Relaxed structures from a DFT study of an O vacancy near the interface of amorphous HfO2 on amorphous InGaZn4O7

They can include metastable forms and reference structures, such as a clean host or a free molecule. Learned potentials proposed many of the starting structures, and made any amorphous part.

A periodic cell (Ga11Hf40In11O156Zn44, charge +2), relaxed in HSE06:
262
Lattice="11 0 0 0 11 0 0 0 26.5684" pbc="T T T"
O 4.406 8.632 0.087
O 2.96 6.495 0.615
O 10.982 7.141 0.587
In 1.486 2.573 0.821
O 6.78 8.954 0.885
O 9.719 9.508 0.931
Zn 0.131 10.836 1.026
Zn 7.335 7.091 1.113
Zn 2.804 8.404 1.286
Zn 5.918 1.819 1.441
O 1.337 4.522 1.445
O 6.137 5.539 1.373
O 1.841 10.004 1.446
O 5.202 10.997 1.484
In 7.972 10.507 1.557
Zn 4.375 6.06 1.949
Zn 3.334 0.111 2.023
O 10.863 1.626 2.02
Zn 10.183 7.946 2.212
O 7.814 1.433 2.29
O 2.615 1.887 2.447
Zn 5.511 9.181 2.42
Ga 9.289 2.379 2.737
O 8.878 4.138 2.692
Zn 6.894 4.364 2.726
O 5.458 3.122 2.799
O 8.433 7.257 2.814
O 4.173 7.875 2.813
Zn 1.476 5.222 3.188
O 7.028 9.948 3.532
Zn 0.96 1.869 3.703
In 3.681 3.216 3.745
O 3.45 5.492 3.657
O 0.128 6.526 3.712
O 3.986 10.575 3.895
O 10.317 9.183 3.955
In 9.008 5.706 4.121
Zn 5.765 0.226 4.334
O 1.676 3.561 4.383
Zn 8.168 8.668 4.423
O 9.905 1.864 4.503
Ga 3.668 7.19 4.494
O 7.069 4.811 4.667
Zn 10.005 10.949 4.654
Ga 0.422 7.952 4.834
O 2.223 8.414 4.861
Ga 2.74 10.176 5.093
O 1.32 0.433 5.177
O 4.824 2.022 5.16
Zn 6.216 3.311 5.456
O 8.139 7.186 5.697
O 4.986 7.429 5.738
Zn 0.939 4.619 5.867
O 9.938 4.925 5.864
Zn 6.43 6.098 6.026
O 8.747 10.322 5.991
Zn 9.454 3.043 6.068
O 6.095 10.781 6.322
O 2.152 5.968 6.432
O 10.914 7.863 6.591
Zn 5.627 8.93 6.734
Zn 4.612 1.012 6.769
Ga 0.962 1.276 6.757
O 7.686 2.399 6.766
O 3.429 10.379 6.829
O 0.395 2.978 6.941
O 5.311 4.545 6.907
Ga 7.707 0.497 6.954
In 9.343 6.494 7.307
Zn 9.971 9.477 7.26
Zn 3.659 5.362 7.476
O 10.584 0.356 7.575
Zn 1.575 7.272 7.784
O 7.619 5.471 8.075
O 5.065 1.954 8.414
In 6.512 3.634 8.393
O 1.937 1.052 8.495
O 6.196 8.341 8.469
Ga 2.628 10.269 8.487
Zn 0.648 3.965 8.677
O 10.787 5.728 8.706
O 9.226 8.398 8.736
O 1.317 9.06 8.689
O 7.641 0.263 8.784
O 3.365 6.914 8.834
O 2.579 4.204 8.952
Ga 0.055 0.993 9.229
Zn 3.314 2.478 9.206
Zn 5.656 0.517 9.552
In 6.738 6.45 9.664
Zn 4.524 8.262 9.725
O 4.037 10.242 9.698
O 10.794 2.645 9.819
In 7.578 9.353 9.877
O 5.296 4.917 10.054
In 10.762 8.915 10.162
O 7.278 3.146 10.393
In 3.268 5.584 10.481
Ga 10.32 5.944 10.47
O 10.374 10.907 10.454
Zn 8.072 1.371 10.559
O 8.482 6.133 10.875
O 3.923 2.044 11.006
O 0.517 7.227 11.017
O 6.201 8.007 10.95
O 6.729 0.032 11.103
Zn 5.494 3.387 11.378
O 8.938 8.978 11.486
Zn 8.454 4.286 11.615
O 3.74 7.362 11.621
O 10.497 4.572 11.686
In 3.57 10.973 11.717
Zn 10.782 2.62 11.771
O 1.747 10.027 11.924
Zn 2.01 8.129 12.108
O 2.436 4.703 12.185
O 9.077 1.594 12.276
Zn 9.601 10.665 12.279
Zn 2.735 2.694 12.474
Zn 8.337 7.445 12.546
Ga 5.192 7.959 12.671
O 4.88 9.775 12.766
O 1.022 1.876 13.002
Zn 6.53 10.803 13.05
Zn 0.599 5.47 13.103
O 5.164 3.984 13.202
O 6.602 6.994 13.413
O 3.814 1.001 13.511
O 8.221 4.091 13.519
O 1.498 7.161 13.688
Zn 1.147 10.888 13.731
Zn 3.502 4.962 13.845
O 9.615 6.66 13.836
O 6.619 1.626 13.862
Ga 8.341 2.284 13.922
O 10.306 9.961 13.912
Zn 6.538 5.074 13.965
O 7.315 9.553 14.309
Zn 10.806 8.095 14.35
O 2.957 3.146 14.473
O 10.967 4.278 14.62
O 4.584 8.072 14.654
Zn 4.167 10.266 14.71
Hf 4.873 2.243 14.752
O 2.291 9.72 14.89
Hf 1.116 2.668 15.05
O 9.426 1.538 15.197
Hf 9.308 5.257 15.325
Hf 2.631 7.698 15.392
O 3.075 5.734 15.541
Hf 8.868 10.277 15.455
O 1.051 0.814 15.616
O 7.305 5.873 15.606
Hf 6.607 7.829 15.552
O 4.838 0.678 16.052
O 5.102 3.796 16.07
O 0.711 7.868 16.123
O 8.562 8.306 16.147
O 8.22 3.731 16.187
O 7.638 0.431 16.581
O 10.368 9.93 16.707
O 1.826 3.291 16.846
Hf 1.414 10.237 16.903
O 5.463 6.579 17.03
O 5.922 9.107 16.991
O 9.839 5.975 17.089
O 3.005 8.746 17.136
Hf 8.788 2.082 17.242
Hf 3.374 4.623 17.237
Hf 6.636 4.715 17.383
Hf 10.242 7.94 17.537
Hf 5.916 0.06 17.703
O 1.984 0.674 18.119
O 10.271 3.474 18.065
Hf 4.541 7.92 18.189
O 10.183 0.992 18.323
O 7.288 2.86 18.327
O 3.029 6.25 18.403
Hf 0.925 2.269 18.545
O 4.931 4.274 18.525
O 0.594 9.213 18.65
O 7.732 5.822 18.737
O 8.873 8.644 18.952
O 4.767 9.886 18.978
O 7.5 0.274 19.056
O 5.143 1.498 19.233
O 2.353 3.817 19.203
Hf 9.609 5.091 19.188
O 0.217 6.648 19.208
Hf 9.344 10.609 19.618
O 5.66 7.411 19.851
Hf 4.22 3.244 20.12
Hf 1.828 5.666 20.125
Hf 7.227 2.006 20.341
Hf 7.706 7.655 20.28
O 8.675 3.622 20.394
O 0.638 2.005 20.535
Hf 1.166 8.874 20.484
Hf 4.418 10.995 20.583
O 2.721 7.541 20.73
O 2.456 10.373 20.683
O 10.953 4.647 20.783
O 8.989 1.13 20.878
O 8.994 6.368 20.952
O 5.927 3.437 21.128
O 10.878 10.363 21.053
O 3.387 1.701 21.193
O 3.538 4.926 21.256
O 8.361 9.508 21.295
O 6.197 0.535 21.475
Hf 10.02 2.747 21.597
Hf 4.73 7.371 21.701
Hf 1.625 0.819 21.908
O 4.799 9.428 21.861
O 10.987 7.941 22.062
O 6.769 7.93 22.155
O 1.404 5.876 22.36
Hf 10.215 5.888 22.491
O 7.865 2.55 22.695
O 5.735 5.885 22.707
Hf 6.69 9.984 22.665
O 1.669 3.09 22.888
Hf 9.974 9.87 22.901
O 10.849 1.127 23.001
Hf 6.529 4.068 23.003
O 1.497 9.714 23.033
O 10.297 3.938 23.245
Hf 2.873 4.539 23.162
O 3.611 7.412 23.389
O 8.282 5.481 23.469
Hf 1.57 7.668 23.468
O 4.602 3.465 23.646
O 8.323 10.88 23.557
O 2.488 0.913 23.794
O 8.887 8.267 23.808
Hf 7.149 7.084 24.124
O 5.726 0.651 24.305
Hf 0.468 2.484 24.53
O 10.986 6.732 24.519
O 6.12 8.917 24.472
Hf 7.762 1.493 24.634
O 2.47 5.712 24.803
O 10.759 9.735 24.841
Hf 4.08 1.876 24.905
Zn 9.103 4.159 24.934
O 7.147 3.558 24.991
Hf 1.839 10.433 25.026
O 9.52 2.123 25.168
O 5.641 6.146 25.303
O 2.132 8.416 25.298
Hf 3.943 7.168 25.437
O 2.364 2.972 25.509
Hf 9.871 8.114 25.681
O 3.659 0.047 25.838
O 10.965 4.138 25.769
O 8.225 6.992 25.94
Hf 5.585 10.2 26.03
O 0.838 0.935 26.056
O 7.314 0.376 26.304
Zn 5.893 4.417 26.274
Hf 1.096 5.682 26.365
O 5.035 2.668 26.478

A periodic cell (Ga11Hf40In11O156Zn44, charge +1, net moment 1 μB), relaxed in HSE06:
262
Lattice="11 0 0 0 11 0 0 0 26.5684" pbc="T T T"
O 4.388 8.622 0.095
O 2.945 6.478 0.634
O 10.949 7.128 0.566
In 1.461 2.539 0.854
O 6.74 9.002 0.93
O 9.705 9.521 0.915
Zn 7.311 7.143 1.112
Zn 0.144 10.816 1.059
O 6.144 5.586 1.308
Zn 2.836 8.386 1.345
Zn 5.807 1.848 1.443
O 5.115 0.025 1.493
O 1.3 4.501 1.474
O 1.834 9.968 1.514
In 7.965 10.55 1.546
O 10.777 1.654 2.007
Zn 4.373 5.991 1.957
Zn 3.287 0.059 2.204
O 7.715 1.499 2.239
Zn 10.174 7.961 2.201
O 2.517 1.831 2.546
O 5.241 3.337 2.543
Zn 5.497 9.232 2.501
O 8.815 4.207 2.63
Ga 9.193 2.446 2.677
Zn 6.821 4.404 2.708
O 8.419 7.301 2.802
O 4.215 7.833 2.799
Zn 1.442 5.269 3.2
O 7.088 10.024 3.543
Zn 0.817 1.949 3.709
O 3.404 5.497 3.665
O 0.109 6.613 3.679
In 3.634 3.223 3.759
O 10.278 9.271 3.975
O 4.11 10.426 3.972
In 8.995 5.741 4.105
Zn 5.827 0.273 4.381
O 1.617 3.599 4.39
Zn 8.151 8.671 4.413
O 9.74 1.956 4.471
Ga 3.682 7.185 4.486
O 7.05 4.877 4.626
Zn 9.852 0.029 4.653
Ga 0.422 8.041 4.814
O 2.231 8.452 4.792
O 5.001 2.093 4.984
Ga 3.023 10.054 5.356
Zn 6.297 3.384 5.498
O 8.188 7.203 5.677
O 5.03 7.426 5.689
O 9.938 4.958 5.842
Zn 0.925 4.645 5.916
O 2.604 0.792 5.993
O 8.671 10.412 6.047
Zn 9.428 3.095 6.122
Zn 6.46 6.141 6.065
Ga 0.897 1.304 6.35
O 2.17 5.982 6.446
O 5.906 10.872 6.39
O 10.951 7.917 6.579
Zn 4.449 1.271 6.664
O 7.66 2.445 6.802
O 0.357 2.953 6.935
O 5.298 4.523 6.904
Zn 5.416 8.936 6.872
Ga 7.55 0.536 6.96
O 3.509 9.551 7.077
Zn 9.945 9.511 7.233
In 9.374 6.528 7.309
O 10.902 0.232 7.471
Zn 3.653 5.323 7.496
Zn 1.734 7.404 7.708
O 7.593 5.493 8.018
O 5.035 1.965 8.399
In 6.481 3.645 8.428
O 6.246 8.304 8.494
Ga 2.686 10.196 8.591
Zn 0.637 3.911 8.689
O 10.713 5.64 8.713
O 9.226 8.39 8.702
O 7.611 0.264 8.767
O 3.452 6.86 8.85
O 1.381 8.963 8.85
O 2.079 0.895 8.983
O 2.572 4.165 8.974
Ga 0.217 0.921 9.166
Zn 3.295 2.427 9.281
Zn 5.661 0.517 9.538
In 6.758 6.446 9.656
O 10.758 2.556 9.762
Zn 4.559 8.23 9.757
O 4.143 10.185 9.788
In 7.582 9.353 9.875
O 5.335 4.89 10.07
In 10.743 8.877 10.15
O 10.264 10.89 10.313
O 7.314 3.114 10.389
Zn 8.176 1.341 10.472
In 3.295 5.55 10.485
Ga 10.31 5.904 10.469
O 8.473 6.099 10.888
O 6.225 7.98 10.986
O 6.791 0.035 11.091
O 4.009 2.059 11.069
O 0.468 7.191 11.075
Zn 5.553 3.355 11.403
O 8.942 8.943 11.477
Zn 8.468 4.245 11.616
O 3.736 7.334 11.648
Zn 10.81 2.576 11.702
O 10.506 4.528 11.682
In 3.558 10.976 11.711
O 1.733 10.023 11.952
Zn 1.999 8.116 12.089
O 2.441 4.702 12.193
Zn 9.624 10.654 12.206
O 9.104 1.585 12.257
Zn 2.757 2.699 12.473
Zn 8.321 7.42 12.54
Ga 5.189 7.959 12.674
O 4.873 9.773 12.773
O 1.036 1.891 12.988
Zn 6.535 10.792 13.005
Zn 0.595 5.476 13.083
O 5.183 3.985 13.216
O 6.584 6.986 13.443
O 3.79 0.983 13.536
O 8.237 4.086 13.531
O 1.489 7.172 13.699
Zn 1.146 10.889 13.729
O 6.621 1.616 13.841
Zn 3.523 4.974 13.836
Ga 8.349 2.272 13.877
O 9.598 6.661 13.861
O 10.292 9.971 13.868
Zn 6.561 5.064 13.98
Zn 10.799 8.11 14.325
O 7.289 9.542 14.292
O 2.973 3.157 14.475
O 10.976 4.301 14.639
Hf 4.879 2.228 14.74
O 4.562 8.081 14.676
Zn 4.167 10.255 14.705
O 2.28 9.728 14.924
Hf 1.127 2.686 15.023
O 9.4 1.53 15.182
Hf 9.326 5.272 15.365
Hf 2.605 7.7 15.408
Hf 8.837 10.301 15.394
O 3.081 5.739 15.534
Hf 6.585 7.818 15.548
O 1.039 0.837 15.601
O 7.318 5.873 15.627
O 4.84 0.677 16.055
O 5.108 3.782 16.069
O 0.684 7.868 16.128
O 8.54 8.322 16.14
O 8.241 3.747 16.214
O 7.621 0.431 16.56
O 10.349 9.952 16.616
O 1.814 3.305 16.837
Hf 1.389 10.271 16.894
O 5.45 6.565 17.032
O 5.897 9.1 16.979
Hf 8.778 2.069 17.23
Hf 3.383 4.606 17.214
O 9.862 6.004 17.151
O 2.952 8.74 17.182
Hf 6.629 4.698 17.388
Hf 10.181 8.007 17.496
Hf 5.916 0.051 17.697
O 1.99 0.704 18.096
O 10.261 3.486 18.078
Hf 4.523 7.909 18.188
O 10.189 1 18.293
O 7.274 2.833 18.32
O 3.028 6.225 18.376
Hf 0.923 2.289 18.536
O 4.921 4.245 18.528
O 0.42 9.363 18.642
O 7.709 5.786 18.743
O 8.812 8.651 18.931
O 7.52 0.264 19.033
O 4.777 9.865 18.968
O 5.122 1.476 19.223
O 2.352 3.8 19.205
Hf 9.575 5.087 19.203
O 0.317 6.838 19.331
Hf 9.383 10.597 19.587
O 5.668 7.424 19.847
Hf 4.209 3.212 20.118
Hf 1.861 5.667 20.115
Hf 7.223 1.975 20.329
Hf 7.695 7.693 20.311
O 8.666 3.619 20.382
Hf 1.096 8.761 20.398
O 0.647 1.99 20.532
O 2.419 10.297 20.592
Hf 4.375 10.958 20.558
O 10.961 4.66 20.744
O 2.759 7.552 20.671
O 9.002 1.115 20.85
O 8.998 6.386 20.938
O 5.919 3.404 21.118
O 10.896 10.329 21.058
O 3.35 1.649 21.193
O 3.572 4.96 21.211
O 8.376 9.505 21.291
O 6.173 0.51 21.436
Hf 10.024 2.73 21.584
Hf 4.714 7.381 21.682
Hf 1.593 0.707 21.853
O 4.733 9.436 21.895
O 10.969 7.967 22.077
O 6.734 7.984 22.169
O 1.41 5.921 22.328
Hf 10.228 5.886 22.478
O 5.763 5.884 22.644
O 7.866 2.532 22.668
Hf 6.609 10.035 22.724
Hf 9.908 9.859 22.863
O 10.848 1.146 22.951
O 1.737 3.234 22.967
Hf 6.553 4.069 22.978
O 1.606 9.717 23.026
O 10.311 3.937 23.21
Hf 2.952 4.659 23.153
O 3.583 7.291 23.37
O 8.292 5.49 23.452
Hf 1.551 7.693 23.47
O 4.628 3.481 23.629
O 8.297 10.883 23.551
O 2.353 0.987 23.796
O 8.859 8.265 23.793
Hf 7.128 7.083 24.103
O 5.73 0.597 24.229
Hf 0.542 2.463 24.498
O 10.968 6.722 24.497
O 6.073 8.896 24.499
Hf 7.765 1.502 24.641
Hf 4.06 1.881 24.847
O 2.454 5.688 24.849
O 10.77 9.695 24.775
Zn 9.146 4.13 24.902
O 7.188 3.572 24.965
Hf 1.832 10.43 25.013
O 9.548 2.096 25.112
O 5.61 6.119 25.244
O 2.14 8.409 25.29
Hf 3.922 7.154 25.456
O 2.399 2.908 25.599
O 3.661 0.026 25.745
Hf 9.856 8.107 25.657
O 10.994 4.101 25.753
O 8.185 7.035 25.928
O 0.827 0.894 26.078
Hf 5.556 10.193 26.05
O 7.297 0.363 26.28
Zn 5.914 4.413 26.254
O 5.105 2.621 26.358
Hf 1.083 5.658 26.39

A periodic cell (Ga11Hf40In11O156Zn44, charge +1, net moment 1 μB), relaxed in HSE06:
262
Lattice="11 0 0 0 11 0 0 0 26.5684" pbc="T T T"
O 4.366 8.62 0.193
O 2.922 6.464 0.646
O 10.942 7.137 0.566
In 1.454 2.52 0.87
O 9.688 9.522 0.881
Zn 7.289 7.139 1.134
O 6.696 9.004 1.1
Zn 0.142 10.802 1.068
O 6.117 5.588 1.312
Zn 5.793 1.878 1.443
Zn 2.738 8.319 1.411
O 5.105 0.045 1.502
O 1.27 4.485 1.464
In 7.962 10.577 1.53
O 1.813 9.946 1.582
O 10.774 1.646 1.996
Zn 4.348 5.961 2.003
O 7.719 1.581 2.079
Zn 3.273 0.06 2.204
Zn 10.169 7.976 2.202
Zn 5.264 9.174 2.409
O 5.227 3.352 2.543
O 2.506 1.805 2.561
Ga 9.192 2.472 2.631
O 8.829 4.234 2.593
Zn 6.822 4.408 2.705
O 8.417 7.266 2.797
O 4.089 7.748 2.889
Zn 1.427 5.234 3.192
Zn 0.764 1.899 3.734
O 3.393 5.402 3.677
O 0.126 6.61 3.679
O 7.507 10.292 3.668
In 3.627 3.185 3.774
O 10.24 9.255 3.941
O 4.229 10.356 3.955
In 9.035 5.71 4.105
Zn 8.166 8.58 4.34
Zn 5.918 0.242 4.382
O 9.67 1.922 4.425
O 1.589 3.568 4.379
Zn 9.358 10.984 4.475
O 7.089 4.848 4.622
Ga 3.57 7.047 4.632
Ga 0.403 8.08 4.79
O 2.213 8.476 4.802
O 5.04 2.06 4.963
Ga 3.093 10.024 5.339
Zn 6.327 3.357 5.488
O 8.207 7.179 5.661
O 5.034 7.383 5.699
O 9.985 4.948 5.845
Zn 0.98 4.669 5.896
O 2.67 0.747 5.993
Zn 9.47 3.068 6.093
Zn 6.481 6.114 6.056
O 8.714 10.429 6.191
Ga 0.937 1.293 6.287
O 2.32 6.052 6.275
O 5.927 10.849 6.399
O 0 7.897 6.574
Zn 4.493 1.27 6.659
O 7.684 2.444 6.816
O 0.408 2.95 6.907
O 5.317 4.491 6.886
Zn 5.441 8.902 6.869
Ga 7.556 0.539 7.018
O 3.507 9.47 7.077
Zn 10.036 9.52 7.24
In 9.399 6.536 7.306
O 0.029 0.213 7.464
Zn 3.697 5.329 7.488
Zn 1.86 7.505 7.593
O 7.601 5.5 8.005
O 5.062 1.964 8.398
In 6.512 3.643 8.418
O 6.27 8.302 8.5
Ga 2.712 10.212 8.575
Zn 0.641 3.891 8.664
O 10.708 5.606 8.704
O 9.259 8.38 8.697
O 7.605 0.282 8.82
O 3.467 6.863 8.812
O 1.42 8.967 8.849
O 2.587 4.183 8.922
O 2.134 0.9 9.032
Ga 0.266 0.912 9.158
Zn 3.324 2.452 9.265
Zn 5.663 0.523 9.568
In 6.773 6.447 9.65
Zn 4.574 8.23 9.749
O 10.789 2.544 9.753
O 4.165 10.18 9.784
In 7.606 9.354 9.877
O 5.332 4.903 10.055
In 10.776 8.863 10.136
O 10.307 10.877 10.302
O 7.318 3.132 10.398
Zn 8.156 1.352 10.503
In 3.287 5.561 10.461
Ga 10.323 5.893 10.456
O 8.486 6.1 10.883
O 6.241 7.98 10.988
O 6.792 0.028 11.121
O 4.022 2.073 11.062
O 0.489 7.173 11.067
Zn 5.55 3.38 11.396
O 8.965 8.939 11.471
Zn 8.477 4.254 11.622
O 3.743 7.34 11.622
Zn 10.821 2.572 11.689
O 10.511 4.524 11.68
In 3.557 10.981 11.696
O 1.74 10.02 11.962
Zn 2.01 8.114 12.088
O 2.449 4.706 12.175
Zn 9.652 10.652 12.186
O 9.117 1.585 12.256
Zn 2.762 2.702 12.464
Zn 8.326 7.42 12.531
Ga 5.195 7.959 12.662
O 4.86 9.77 12.775
O 1.04 1.893 12.986
Zn 6.526 10.79 13.02
Zn 0.59 5.48 13.078
O 5.184 3.991 13.217
O 6.588 6.987 13.441
O 3.792 0.988 13.525
O 8.241 4.088 13.536
O 1.493 7.172 13.697
Zn 1.149 10.889 13.729
O 6.625 1.619 13.848
Zn 3.519 4.978 13.829
Ga 8.353 2.271 13.873
O 9.6 6.661 13.86
O 10.291 9.973 13.865
Zn 6.563 5.067 13.977
Zn 10.8 8.112 14.321
O 7.277 9.539 14.302
O 2.971 3.161 14.471
O 10.975 4.304 14.641
Hf 4.878 2.23 14.735
O 4.558 8.07 14.673
Zn 4.16 10.255 14.696
O 2.279 9.727 14.93
Hf 1.127 2.686 15.018
O 9.398 1.529 15.182
Hf 9.325 5.274 15.367
Hf 2.604 7.698 15.41
Hf 8.834 10.302 15.388
O 3.075 5.735 15.533
Hf 6.579 7.817 15.545
O 1.038 0.837 15.6
O 7.314 5.873 15.628
O 4.837 0.675 16.048
O 5.101 3.778 16.071
O 0.678 7.869 16.127
O 8.539 8.32 16.137
O 8.24 3.749 16.218
O 7.62 0.426 16.562
O 10.342 9.955 16.613
O 1.809 3.303 16.838
Hf 1.383 10.269 16.894
O 5.442 6.559 17.035
O 5.891 9.094 16.979
Hf 8.774 2.068 17.226
Hf 3.379 4.603 17.212
O 9.858 6.004 17.157
O 2.945 8.733 17.188
Hf 6.621 4.693 17.386
Hf 10.169 8.009 17.491
Hf 5.91 0.046 17.692
O 1.982 0.703 18.095
O 10.254 3.486 18.084
Hf 4.517 7.904 18.192
O 10.18 1.001 18.296
O 7.265 2.82 18.317
O 3.021 6.22 18.379
Hf 0.917 2.289 18.536
O 4.913 4.239 18.531
O 0.4 9.366 18.645
O 7.699 5.771 18.743
O 8.798 8.64 18.931
O 7.507 0.251 19.036
O 4.769 9.862 18.965
O 5.113 1.474 19.225
O 2.342 3.796 19.211
Hf 9.56 5.083 19.207
O 0.316 6.846 19.346
Hf 9.374 10.589 19.582
O 5.662 7.429 19.858
Hf 4.2 3.211 20.121
Hf 1.856 5.665 20.116
Hf 7.21 1.965 20.325
Hf 7.685 7.703 20.329
O 8.651 3.611 20.386
Hf 1.081 8.75 20.398
O 0.638 1.99 20.534
Hf 4.357 10.954 20.549
O 2.403 10.293 20.57
O 10.948 4.659 20.748
O 2.753 7.552 20.671
O 8.989 1.105 20.852
O 8.979 6.382 20.95
O 5.909 3.394 21.125
O 10.885 10.324 21.06
O 3.333 1.644 21.19
O 3.57 4.97 21.211
O 8.372 9.493 21.286
O 6.156 0.5 21.436
Hf 10.012 2.721 21.582
Hf 4.697 7.382 21.687
Hf 1.579 0.692 21.843
O 4.697 9.439 21.902
O 10.953 7.969 22.087
O 6.707 8.003 22.194
O 1.399 5.929 22.331
Hf 10.221 5.88 22.48
O 5.761 5.883 22.643
O 7.853 2.521 22.679
Hf 9.868 9.85 22.848
Hf 6.548 10.052 22.757
O 10.842 1.148 22.95
O 1.745 3.268 23.005
Hf 6.547 4.066 22.981
O 1.633 9.709 23.01
O 10.296 3.928 23.206
Hf 2.963 4.693 23.163
O 3.569 7.264 23.377
O 8.28 5.491 23.474
Hf 1.536 7.696 23.478
O 8.267 10.88 23.542
O 4.624 3.487 23.635
O 2.34 0.994 23.786
O 8.829 8.268 23.801
Hf 7.104 7.082 24.107
O 5.698 0.577 24.22
Hf 0.536 2.465 24.498
O 10.954 6.721 24.504
O 5.998 8.872 24.54
Hf 7.754 1.498 24.642
O 10.774 9.673 24.743
Hf 4.036 1.889 24.839
Zn 9.131 4.121 24.901
O 2.448 5.697 24.87
O 7.175 3.567 24.971
Hf 1.817 10.432 24.989
O 9.534 2.08 25.113
O 5.583 6.116 25.25
O 2.154 8.424 25.291
Hf 3.909 7.172 25.489
O 2.385 2.894 25.619
O 3.64 0.024 25.749
O 10.973 4.098 25.742
Hf 9.838 8.115 25.66
O 8.144 7.083 25.947
O 0.817 0.875 26.075
Hf 5.512 10.194 26.069
O 7.282 0.282 26.235
O 5.098 2.61 26.343
Zn 5.896 4.414 26.258
Hf 1.061 5.65 26.391
